Relaxed surfaces of Cu2SnSeS2 (Imm2)

Miller indices refer to the conventional cell with roughly a = 3.9 Å, b = 11.6 Å, c = 5.4 Å. A slab's termination, or an adsorbate's site, needn't be the most stable one. Unless it was free, the lattice is the bulk crystal's, which may come from another functional.

A (101) slab (10 Cu, 10 S, 5 Se and 5 Sn atoms), relaxed in PBEsol with the first 6 atoms held:
30
Lattice="6.6933 0 0 -3.3495 5.7949 0 0 0 27.8896" pbc="T T F"
Cu 2.421 0.016 13.485
Cu -1.198 2.103 13.485
Sn 2.16 3.743 13.663
Se 0.094 0.163 14.231
S 3.447 1.813 14.404
S -0.155 3.891 14.404
Sn 3.241 5.617 6.653
Se 1.155 2.001 7.826
Cu 3.51 1.979 7.91
Cu -0.043 4.029 7.91
S 4.496 0.047 8.078
S -2.209 3.916 8.078
Cu 4.405 0.159 10.327
Cu -2.066 3.894 10.327
Sn 1.02 1.768 10.411
Se 2.302 3.989 11.065
S 5.423 1.975 11.243
S -1.004 5.684 11.243
Cu 3.533 1.929 16.666
Cu -0.098 4.024 16.666
Sn 3.299 5.717 16.854
Se 1.217 2.109 17.411
S 4.307 0.015 17.542
S -2.142 3.736 17.542
Cu 4.425 0.091 19.837
Cu -2.135 3.877 19.837
Sn 1.124 1.947 20.084
S 5.439 1.952 20.577
S -1.032 5.686 20.577
Se 2.348 4.068 20.752

A (011) slab (12 Cu, 12 S, 6 Se and 6 Sn atoms), relaxed in PBEsol with the first 16 atoms held:
36
Lattice="6.6933 0 0 -2.2839 7.4787 0 0 0 29.0302" pbc="T T F"
Cu 5.415 1.654 12.057
Cu 4.273 5.393 12.057
Se 1.048 2.364 12.327
Se -0.094 6.103 12.327
Sn 2.326 0.71 13.904
Sn 1.184 4.45 13.904
S 4.641 1.417 14.171
S 3.499 5.157 14.171
Cu 4.542 3.431 15.202
Cu 3.4 7.17 15.202
S 1.039 0.317 15.935
S -0.103 4.057 15.935
Cu 0.923 2.326 16.973
Cu -0.219 6.065 16.973
Se 3.25 3.037 17.243
Se 2.108 6.776 17.243
Se 5.646 1.784 7.285
Se 4.383 5.379 7.382
Cu 3.706 1.183 8.219
Sn 4.382 7.428 8.869
Sn -0.978 3.86 8.955
S 1.323 4.48 9.134
S 2.2 0.678 9.587
Cu 2.341 2.855 10.28
Cu 1.212 6.406 10.254
S 4.421 3.39 10.98
S 3.228 7.121 10.995
Sn 4.5 1.374 18.838
Sn 3.346 5.11 18.836
S 0.119 2.081 19.112
S -1.027 5.821 19.109
Cu 1.443 0.434 19.766
Cu 0.297 4.189 19.767
S 3.22 1.157 20.894
S 2.173 4.577 20.897
Cu 1.531 6.599 20.912

A (010) slab (6 Cu, 6 S, 3 Se and 3 Sn atoms), relaxed in PBEsol:
18
Lattice="3.9098 0 0 0 5.429 0 0 0 30.0523" pbc="T T F"
S 1.955 4.255 7.094
Cu 0 5.09 7.622
Sn 1.955 3.097 9.212
Se 0 1.362 9.263
Cu 0 0.045 11.323
S 1.955 4.337 11.312
Cu 1.955 2.756 12.934
S 0 1.618 12.952
Sn 0 0.344 15.026
Se 1.955 4.033 15.026
S 0 1.618 17.101
Cu 1.955 2.756 17.118
Cu 0 0.045 18.729
S 1.955 4.337 18.74
Se 0 1.362 20.789
Sn 1.955 3.097 20.84
Cu 0 5.09 22.43
S 1.955 4.255 22.958

A (031) slab (10 Cu, 10 S, 5 Se and 5 Sn atoms), relaxed in PBEsol with the first 6 atoms held:
30
Lattice="3.9098 0 0 1.9549 9.9963 0 0 0 27.8847" pbc="T T F"
Se 1.955 3.252 13.437
S 3.91 6.911 13.489
S 3.91 0.076 13.729
Cu 1.955 7.847 14.144
Cu 1.955 1.001 14.399
Sn 3.91 4.672 14.448
Se 3.91 4.422 7.161
S 1.955 8.115 7.265
S 1.955 1.275 7.497
Cu 3.91 9.104 7.809
Cu 3.91 2.102 8.124
Sn 1.955 5.848 8.085
Se 3.91 8.823 10.299
S 3.91 2.5 10.361
S 1.955 5.659 10.544
Cu 1.955 3.447 11.013
Cu 3.91 6.586 11.24
Sn 3.91 0.232 11.292
S 1.955 1.38 16.623
Se 1.955 7.649 16.582
S 3.91 4.511 16.891
Cu 3.91 2.303 17.34
Cu 1.955 5.412 17.638
Sn 3.91 9.115 17.55
Se 3.91 2.178 19.76
S 1.955 5.55 19.878
Cu 3.91 6.546 19.954
S 3.91 8.775 20.004
Cu 1.955 9.847 20.032
Sn 1.955 3.356 21.216

A (112) slab (10 Cu, 10 S, 5 Se and 5 Sn atoms), relaxed in PBEsol with the first 10 atoms held:
30
Lattice="6.6933 0 0 -2.2076 8.3964 0 0 0 24.7651" pbc="T T F"
Cu -0.929 7.778 10.885
S 2.305 1.392 11.056
Se 3.438 8.196 11.519
Sn 2.16 5.931 11.83
Cu 5.495 4.346 12.285
S -0.155 6.348 12.46
Cu 2.421 2.413 13.074
S 3.447 4.424 13.246
Se 0.094 2.831 13.709
Sn 5.51 0.566 14.02
Sn 4.369 8.128 6.94
Se 1.167 2.054 7.079
S 4.413 0.402 8.02
Cu 1.068 7.082 8.621
S -1.093 6.862 8.844
Se 2.258 5.131 9.332
Cu 4.625 5.013 9.411
Sn 1.012 2.757 9.455
Cu 4.332 1.242 10.066
S 5.437 3.216 10.323
S 3.151 0.883 14.571
Cu -0.039 7.212 14.581
S 4.496 7.235 15.286
Cu 3.364 5.213 15.398
Sn -0.037 3.722 16.219
Se 1.204 5.92 16.164
Cu 2.993 2.193 16.336
Cu 0.951 0.442 16.365
S 4.335 3.856 16.873
S 1.188 2.149 17.634

A (110) slab (8 Cu, 8 S, 4 Se and 4 Sn atoms), relaxed in PBEsol with the first 9 atoms held:
24
Lattice="5.429 0 0 -2.7145 6.1181 0 0 0 28.4321" pbc="T T F"
Sn 3.02 4.869 12.03
S 1.574 0.721 12.694
Cu 0.002 2.265 13.215
Se 1.278 4.244 13.882
Cu 2.716 0.105 14.55
S 4.288 1.649 15.07
Sn 3.02 3.619 15.735
S -1.141 5.59 16.399
Cu 0.002 1.016 16.92
S -1.036 4.157 7.652
Sn 2.725 6.053 7.821
Cu 3.052 2.743 8.524
S 1.313 1.698 9.176
Cu -0.075 3.473 9.554
Se 1.323 5.413 10.144
Cu 2.783 1.27 10.819
S -1.166 2.851 11.443
Se 1.306 2.983 17.576
Cu -0.032 4.905 18.269
S 4.2 0.403 18.688
Sn 2.915 2.335 19.609
Cu 0.485 0.049 20.054
S -1.141 4.271 20.085
Se 1.242 1.769 21.358

A (130) slab (20 Cu, 20 S, 10 Se and 10 Sn atoms), relaxed in PBEsol with the first 18 atoms held:
60
Lattice="8.6818 0 0 3.3949 10.3136 0 0 0 28.0233" pbc="T T F"
Cu 8.517 0.053 12.526
Cu 10.214 5.209 12.526
Sn 3.304 1.449 12.637
Sn 5.001 6.606 12.637
Cu 6.963 3.422 12.748
Cu 8.66 8.579 12.748
S 7.559 1.57 13.907
S 9.257 6.727 13.907
Se 2.528 3.538 14.012
Se 4.226 8.695 14.012
S 5.993 4.944 14.116
S 7.691 10.1 14.116
Cu 5.875 0.922 15.275
Cu 7.573 6.079 15.275
Sn 9.344 2.318 15.386
Sn 11.042 7.475 15.386
Cu 4.322 4.291 15.497
Cu 6.019 9.448 15.497
Sn 1.004 0.423 7.356
Se 9.564 6.791 8.371
Se 7.757 1.918 8.468
S 2.264 3.632 8.508
S 5.836 4.929 8.487
Cu 4.944 6.847 8.503
S 7.576 10.129 8.47
Cu 3.027 1.647 8.716
S 3.956 8.696 8.752
Cu 4.007 4.276 9.702
Sn 7.758 5.772 9.73
Sn 6.064 0.567 9.809
Cu 5.824 9.521 9.78
Cu 0.936 2.594 9.986
Cu 11.005 7.615 10.008
S 1.471 0.747 11.215
Se 5.162 2.628 11.236
S 3.189 5.86 11.169
Se 6.871 7.795 11.261
S 8.612 4.118 11.38
S 10.317 9.253 11.423
S 4.941 2.453 16.63
S 6.671 7.614 16.618
S 1.722 0.664 16.808
Se 8.562 4.378 16.78
Se 10.229 9.537 16.771
S 3.379 5.805 16.855
Cu 3.245 1.835 18.046
Cu 5.121 6.722 18.009
Cu 0.025 0.013 18.233
Sn 6.585 3.343 18.246
Cu 1.783 4.983 18.316
Sn 8.349 8.342 18.269
Cu 1.029 2.343 19.29
S 4.388 8.534 19.266
Se 4.345 0.16 19.544
S 7.69 1.58 19.52
S 2.834 3.463 19.532
Cu 2.511 7.594 19.545
S 9.348 6.553 19.577
Se 5.708 5.179 19.653
Sn 1.894 0.129 20.64

A (100) slab (12 Cu, 12 S, 6 Se and 6 Sn atoms), relaxed in PBEsol:
36
Lattice="5.429 0 0 0 11.5947 0 0 0 24.0546" pbc="T T F"
Sn 5.412 0 6.711
Se 1.289 5.797 7.003
S 1.542 1.913 7.204
S 1.542 9.682 7.204
Cu 0.479 3.719 7.758
Cu 0.479 7.876 7.758
Sn 2.903 5.797 8.95
Se 3.972 0 9.071
Cu 2.672 2.027 9.11
Cu 2.672 9.568 9.11
S 4.202 3.705 9.161
S 4.202 7.89 9.161
Sn 0.249 0 10.995
Cu 5.42 3.728 11.05
Se 1.284 5.797 11.044
Cu 5.42 7.867 11.05
S 1.537 2.085 11.084
S 1.537 9.51 11.084
Se 3.999 0 13.011
Cu 2.705 2.069 13.005
S 4.251 3.712 12.97
S 4.251 7.882 12.97
Cu 2.705 9.526 13.005
Sn 2.964 5.797 13.06
S 1.487 2.092 14.894
Cu 5.387 3.77 14.945
Cu 5.387 7.825 14.945
S 1.487 9.502 14.894
Se 1.257 5.797 14.984
Sn 0.189 0 15.105
Cu 3.193 2.078 16.297
Cu 3.193 9.516 16.297
S 4.257 3.884 16.85
S 4.257 7.711 16.85
Se 4.004 0 17.052
Sn 2.698 5.797 17.344

A (111) slab (14 Cu, 14 S, 7 Se and 7 Sn atoms), relaxed in PBEsol with the first 16 atoms held:
42
Lattice="6.6904 0 0 2.2849 12.021 0 0 0 24.7244" pbc="T T F"
S 1.008 3.086 10.366
Cu 7.914 10.844 10.58
Se 4.593 1.034 10.748
Cu 4.568 9.282 11.008
S 3.293 11.095 11.464
Sn 7.667 7.314 11.73
S 6.638 9.515 11.896
Cu 4.568 5.252 12.11
Se 3.533 7.464 12.278
Cu 1.223 3.69 12.538
S 6.638 5.504 12.994
Sn 4.322 1.722 13.26
S 3.293 3.923 13.427
Cu 3.508 11.681 13.641
Se 6.878 1.872 13.808
Cu 6.853 10.119 14.068
Sn 6.252 0.147 6.879
S 5.158 2.203 7.411
Se 2.174 0.336 7.606
Sn 5.367 6.254 8.056
Cu 5.434 10.346 8.232
S 7.641 10.341 8.403
Cu 2.295 8.671 8.688
S 4.454 8.511 8.898
Se 7.88 6.632 9.22
Cu 5.671 2.828 9.44
Cu 2.388 4.677 9.78
S 4.557 4.726 9.928
Sn 2.037 0.859 10.113
S 5.547 11.891 14.478
S 2.304 10.146 14.722
Sn 3.506 7.968 14.899
Cu 6.819 6.183 15.173
Se 5.908 8.383 15.528
Cu 3.456 4.41 15.667
S 2.224 6.263 15.988
Cu 3.819 0.946 16.321
Cu 8.274 11.42 16.256
Sn 6.783 2.659 16.353
S 5.574 4.746 16.355
Se 2.513 2.742 17.103
S 5.583 0.947 17.651

A (132) slab (12 Cu, 12 S, 6 Se and 6 Sn atoms), relaxed in PBEsol with the first 12 atoms held:
36
Lattice="6.6933 0 0 -0.0821 9.5192 0 0 0 24.2415" pbc="T T F"
Se 0.012 2.425 11.023
Cu 4.271 6.344 11.003
Cu 2.338 3.173 11.159
S 4.172 8.601 11.16
S 2.223 5.43 11.307
Sn 6.487 9.344 11.297
Cu 3.212 0.027 12.934
Se 5.563 5.627 12.954
S 3.112 2.283 13.092
Cu 1.196 6.375 13.09
Sn 5.427 3.027 13.228
S 1.081 8.632 13.239
Sn 2.439 2.637 7.052
Se 2.195 5.405 7.107
S 6.638 2.386 7.342
S 4.415 8.613 7.438
Cu 6.202 0.328 7.823
Cu 4.091 6.533 7.87
Cu 5.415 3.1 9.055
Se 1.123 8.751 9.103
Cu 3.559 0.024 9.196
S 5.339 5.376 9.26
Sn 1.009 6.08 9.251
S 3.355 2.264 9.407
Se 4.373 8.883 14.901
Cu 2.147 3.137 14.975
S 2.007 5.412 14.975
S 0.08 2.243 15.143
Cu 0.027 9.497 15.071
Sn 4.286 6.302 15.153
Cu 0.721 6.598 16.327
Cu 5.275 3.338 16.364
Se 3.201 2.529 17.026
S 5.608 5.457 16.959
S 0.87 8.681 16.954
Sn 3.217 9.456 17.315

A (110) slab (16 Cu, 16 S, 8 Se and 8 Sn atoms), relaxed in PBEsol:
48
Lattice="5.429 0 0 0 12.2362 0 0 0 29.0995" pbc="T T F"
Se 1.305 6.711 7.044
S 4.357 4.179 8.325
Cu 0.517 8.414 8.368
Sn 5.319 0.061 8.466
S 1.476 10.366 8.483
Sn 2.945 6.115 8.807
Cu 3.019 2.754 9.189
S 4.226 8.039 9.743
S 1.289 1.718 9.867
Cu 5.335 3.476 10.221
Cu 2.684 9.64 10.193
Se 1.298 5.445 10.834
Se 3.97 11.597 10.783
Cu 2.773 1.346 11.515
Cu 0.014 7.403 11.52
S 4.293 2.891 12.15
S 1.565 8.957 12.059
Sn 0.312 11.005 12.547
Sn 2.981 4.875 12.715
S 1.586 0.712 13.363
S 4.306 6.824 13.385
Cu 0.065 2.253 13.936
Cu 2.746 8.38 13.874
Se 4.039 10.373 14.47
Se 1.325 4.234 14.629
Cu 2.779 0.117 15.164
Cu 0.031 6.227 15.226
S 4.3 1.659 15.736
S 1.592 7.783 15.715
Sn 0.266 9.731 16.384
Sn 3.026 3.601 16.553
S 1.578 11.715 16.95
S 4.279 5.65 17.04
Cu 0.059 1.024 17.585
Cu 2.728 7.204 17.579
Se 1.256 3.009 18.317
Se 4.013 9.161 18.266
Cu 5.398 4.966 18.906
Cu 2.621 11.131 18.879
S 4.004 0.652 19.232
S 1.512 6.568 19.357
Cu 0.304 11.853 19.911
Sn 0.231 8.492 20.293
Sn 2.604 2.309 20.633
S 4.19 4.24 20.616
Cu 3.232 6.193 20.732
S 1.642 10.428 20.774
Se 4.02 7.895 22.055
